Relaxed structures: P42/mnm TaO2(110) on P43212 ZnP2(001)

5 cells of TaO2(110) on 4 of ZnP2(001), with [1-10] along [110]; the film is strained by +1.8% and −0.1% in the plane and +0.1% along its normal. The learned potential PET-MAD placed the film on the substrate, for up to three pairs of terminations. DFT then relaxed up to 6 Å on each side of the interface, with the rest of the substrate held and the rest of the film rigid, and the same atoms of each slab alone.

The interface (80 O, 64 P, 40 Ta and 32 Zn atoms), relaxed in r2SCAN+rVV10:
216
Lattice="5.0366 5.0366 0 -10.0732 10.0732 0 0 0 44.8" pbc="T T F"
P -1.407 6.048 6.863
P 3.63 6.048 6.863
P -6.443 11.085 6.863
P -1.406 11.085 6.863
Zn -3.005 4.403 7.27
Zn 2.032 4.403 7.27
Zn -8.041 9.44 7.27
Zn -3.005 9.44 7.27
P -2.405 7.429 8.213
P 2.632 7.429 8.213
P -7.441 12.465 8.213
P -2.405 12.465 8.213
P 0.034 0.035 8.258
P -5.003 5.072 8.258
P 0.034 5.072 8.258
P -5.003 10.109 8.258
P 0.971 1.59 9.456
P -4.066 6.626 9.456
P 0.971 6.626 9.456
P -4.066 11.663 9.456
Zn -0.698 3.268 9.602
Zn -5.735 8.305 9.602
Zn -0.698 8.305 9.602
Zn -5.735 13.341 9.602
Zn -3.293 5.718 11.455
Zn 1.743 5.718 11.455
Zn -8.33 10.755 11.455
Zn -3.293 10.755 11.455
P -1.606 4.037 11.609
P 3.431 4.037 11.609
P -6.642 9.074 11.609
P -1.606 9.074 11.609
P -0.042 4.94 12.803
P -2.477 7.459 12.838
P 2.56 7.459 12.838
P -5.078 9.977 12.803
P -0.042 9.977 12.803
P -7.513 12.495 12.838
P -2.477 12.495 12.838
P -5.078 15.014 12.803
P -0.913 1.519 14.032
P -5.949 6.556 14.032
P -0.913 6.556 14.032
P -5.949 11.592 14.032
Zn 0.775 3.2 14.186
Zn -4.262 8.236 14.186
Zn 0.775 8.236 14.186
Zn -4.262 13.273 14.186
Zn -1.837 5.811 16.047
Zn 3.2 5.811 16.047
Zn -6.873 10.848 16.047
Zn -1.837 10.848 16.047
P -3.518 4.124 16.201
P 1.519 4.124 16.201
P -8.554 9.161 16.201
P -3.518 9.161 16.201
P 2.422 2.56 17.395
P -0.096 4.995 17.43
P 4.94 4.995 17.43
P -2.615 7.597 17.395
P 2.422 7.597 17.395
P -5.133 10.032 17.43
P -0.096 10.032 17.43
P -2.615 12.633 17.395
P -6.007 8.447 18.622
P -6.026 13.498 18.606
Zn 0.666 1.764 18.735
P -1.008 3.451 18.652
P -1.023 8.481 18.653
Zn -4.325 6.761 18.805
Zn 0.658 6.786 18.779
Zn -4.349 11.802 18.8
Zn 3.243 4.4 20.534
P -8.383 11.027 20.646
Zn -1.744 4.386 20.7
Zn -6.703 9.343 20.654
Zn -1.798 9.357 20.705
P 1.541 6.012 20.804
P -3.44 6.088 20.885
P -3.528 11.036 20.863
P 2.534 2.606 21.84
P -9.98 10.154 21.795
P -5.017 5.08 22.008
P -7.588 7.611 22.004
P 2.412 7.646 21.981
P 0.069 5.09 22.138
P -2.551 7.661 22.204
P -5.07 10.178 22.172
Zn -0.671 1.92 23.046
P -4.283 13.497 23.023
P 1.137 3.446 23.246
P 0.828 8.446 23.199
Zn -5.701 6.858 23.352
P -4.07 8.664 23.47
Zn -6.093 11.961 23.497
Zn -0.863 6.711 23.621
O -8.697 8.981 24.471
O -0.555 0.991 24.757
O -2.17 2.981 24.985
O -4.579 5.346 25.091
O -6.508 6.941 25.102
Ta 2.136 3.273 25.837
Ta -3.587 3.957 25.823
O 1.949 5.427 26
Ta -3.878 9.343 25.999
O -6.13 9.483 26.003
O -4.013 11.505 25.963
O 0.084 3.566 26.107
Ta -7.69 8.081 26.077
Ta -9.587 9.984 26.122
Ta -1.638 1.646 26.205
Ta -0.182 5.493 26.195
Ta -2.022 7.51 26.209
O 0.147 7.586 26.222
O -8.175 11.368 26.177
Ta -6.063 11.497 26.233
O -6.011 13.747 26.213
O -2.123 5.348 26.328
O -1.888 9.598 26.326
O -4.143 7.424 26.54
Ta -5.546 6.025 26.688
O -2.495 2.869 27.578
O -4.355 4.73 27.574
O -6.833 7.204 27.628
O -8.61 8.987 27.642
O -0.448 1.033 27.669
O 2.015 3.472 28.009
O -4.048 9.604 28.062
O 0.001 5.638 28.15
O -1.962 7.517 28.214
O -6.041 11.666 28.187
Ta -2.546 3.048 29.512
Ta -4.598 5.095 29.526
Ta -0.429 0.94 29.625
O -0.471 3.1 29.621
Ta 1.048 4.486 29.56
O -2.405 5.062 29.645
O 2.464 5.99 29.622
Ta -6.439 6.938 29.56
Ta -3.104 8.637 29.591
Ta -8.589 9.093 29.605
O -6.483 9.108 29.616
Ta -4.979 10.536 29.608
Ta -7.14 12.683 29.579
Ta -0.997 6.553 29.673
O -4.373 7.148 29.696
O 0.477 7.947 29.706
O -1.611 9.914 29.697
O -8.424 11.139 29.656
O -3.575 12.017 29.67
O -5.613 13.99 29.669
O 2.011 3.524 31.109
O -0.003 5.538 31.109
O -2.018 7.553 31.109
O -4.033 9.568 31.109
O -6.047 11.582 31.109
O -0.503 1.008 31.606
O -2.518 3.023 31.606
O -4.533 5.038 31.606
O -6.547 7.052 31.606
O -8.562 9.067 31.606
Ta -1.518 2.009 33.056
Ta 2.008 3.522 33.127
Ta -3.532 4.024 33.056
Ta -0.007 5.536 33.127
Ta -5.547 6.039 33.056
Ta -2.022 7.551 33.127
Ta -7.562 8.053 33.056
Ta -4.036 9.565 33.127
Ta -9.576 10.068 33.056
Ta -6.051 11.58 33.127
O -0.086 3.439 33.19
O -2.1 5.454 33.19
O 2.089 5.617 33.177
O -4.115 7.469 33.19
O 0.074 7.632 33.177
O -6.13 9.483 33.19
O -1.941 9.647 33.177
O -8.144 11.498 33.19
O -3.955 11.661 33.177
O -5.97 13.676 33.177
O -0.518 0.996 34.602
O -2.532 3.011 34.602
O -4.547 5.026 34.602
O -6.562 7.04 34.602
O -8.576 9.055 34.602
O 2.024 3.53 35.266
O 0.009 5.545 35.266
O -2.006 7.56 35.266
O -4.02 9.574 35.266
O -6.035 11.589 35.266
Ta -0.484 1.012 36.447
Ta -2.499 3.027 36.447
Ta -4.514 5.042 36.447
Ta -6.528 7.056 36.447
Ta -8.543 9.071 36.447
Ta 1.024 4.549 36.75
Ta -0.99 6.564 36.75
Ta -3.005 8.579 36.75
Ta -5.02 10.593 36.75
Ta -7.034 12.608 36.75
O -0.475 3.042 36.864
O -2.49 5.057 36.864
O 2.52 6.038 36.87
O -4.505 7.072 36.864
O 0.505 8.053 36.87
O -6.519 9.086 36.864
O -1.509 10.067 36.87
O -8.534 11.101 36.864
O -3.524 12.082 36.87
O -5.538 14.097 36.87
O 2.025 3.533 38.005
O 0.01 5.548 38.005
O -2.005 7.563 38.005
O -4.019 9.577 38.005
O -6.034 11.592 38.005

The strained slab of P42/mnm TaO2(110) alone (80 O and 40 Ta atoms), relaxed in r2SCAN+rVV10:
120
Lattice="5.0366 5.0366 0 -10.0732 10.0732 0 0 0 26.88" pbc="T T F"
O -6.586 7.038 6.84
O -8.616 9.069 6.821
O -0.582 1.033 6.871
O -2.542 2.998 6.891
O -4.591 5.045 6.862
O -6.149 9.497 8.022
O -8.177 11.54 8.018
O -4.01 11.634 8.018
O -6.053 13.664 8.016
O -0.039 3.484 8.126
Ta -3.571 4.029 8.098
O -2.172 5.436 8.137
O 2.006 5.528 8.128
Ta -5.601 6.035 8.096
O -4.108 7.577 8.068
O 0.053 7.661 8.131
Ta -7.608 8.063 8.053
O -2.084 9.6 8.073
Ta -9.622 10.074 8.069
Ta -1.561 2.008 8.159
Ta -0.134 5.625 8.311
Ta -1.978 7.468 8.302
Ta -6.088 11.576 8.284
Ta 2.017 3.47 8.386
Ta -4.147 9.633 8.384
O -6.605 7.058 9.546
O -8.607 9.056 9.534
O -0.513 0.966 9.579
O -2.579 3.03 9.589
O -4.615 5.067 9.573
O -0.065 5.554 10.212
O -2.058 7.545 10.199
O -6.101 11.589 10.176
O 1.964 3.524 10.255
O -4.077 9.564 10.252
O -0.43 3.114 11.649
Ta -6.593 7.047 11.645
O -4.488 7.144 11.64
O -6.517 9.16 11.62
O -1.654 9.978 11.64
O -3.67 12.006 11.621
Ta -0.616 1.069 11.663
Ta -2.495 2.948 11.67
Ta -4.65 5.104 11.666
O -2.551 5.087 11.659
O 2.376 5.919 11.65
Ta -1.065 6.556 11.71
O 0.402 8.039 11.66
Ta -3.031 8.52 11.746
Ta -8.553 9.007 11.664
Ta -5.143 10.633 11.727
O -8.537 11.093 11.65
Ta -7.052 12.543 11.725
O -5.605 14.026 11.652
Ta 0.911 4.578 11.751
O 1.96 3.524 13.202
O -0.054 5.539 13.202
O -2.069 7.553 13.202
O -4.084 9.568 13.202
O -6.098 11.583 13.202
O -0.554 1.008 13.699
O -2.569 3.023 13.699
O -4.584 5.038 13.699
O -6.598 7.053 13.699
O -8.613 9.067 13.699
Ta -1.569 2.01 15.149
Ta -3.583 4.024 15.149
Ta -5.598 6.039 15.149
Ta -7.613 8.054 15.149
Ta -9.627 10.068 15.149
Ta 1.957 3.522 15.22
Ta -0.058 5.536 15.22
Ta -2.073 7.551 15.22
Ta -4.087 9.566 15.22
Ta -6.102 11.58 15.22
O -0.137 3.44 15.283
O -2.151 5.454 15.283
O 2.038 5.618 15.269
O -4.166 7.469 15.283
O 0.023 7.632 15.269
O -6.181 9.484 15.283
O -1.992 9.647 15.269
O -8.195 11.498 15.283
O -4.006 11.662 15.269
O -6.021 13.676 15.269
O -0.569 0.997 16.695
O -2.583 3.011 16.695
O -4.598 5.026 16.695
O -6.613 7.041 16.695
O -8.627 9.055 16.695
O 1.973 3.531 17.359
O -0.042 5.545 17.359
O -2.057 7.56 17.359
O -4.071 9.575 17.359
O -6.086 11.589 17.359
Ta -0.535 1.013 18.539
Ta -2.55 3.027 18.539
Ta -4.565 5.042 18.539
Ta -6.579 7.057 18.539
Ta -8.594 9.071 18.539
Ta 0.973 4.549 18.842
Ta -1.041 6.564 18.842
Ta -3.056 8.579 18.842
Ta -5.071 10.594 18.842
Ta -7.085 12.608 18.842
O -0.526 3.043 18.956
O -2.541 5.057 18.956
O 2.469 6.038 18.963
O -4.556 7.072 18.956
O 0.454 8.053 18.963
O -6.57 9.086 18.956
O -1.56 10.067 18.963
O -8.585 11.101 18.956
O -3.575 12.082 18.963
O -5.589 14.097 18.963
O 1.974 3.534 20.098
O -0.041 5.548 20.098
O -2.056 7.563 20.098
O -4.07 9.578 20.098
O -6.085 11.592 20.098
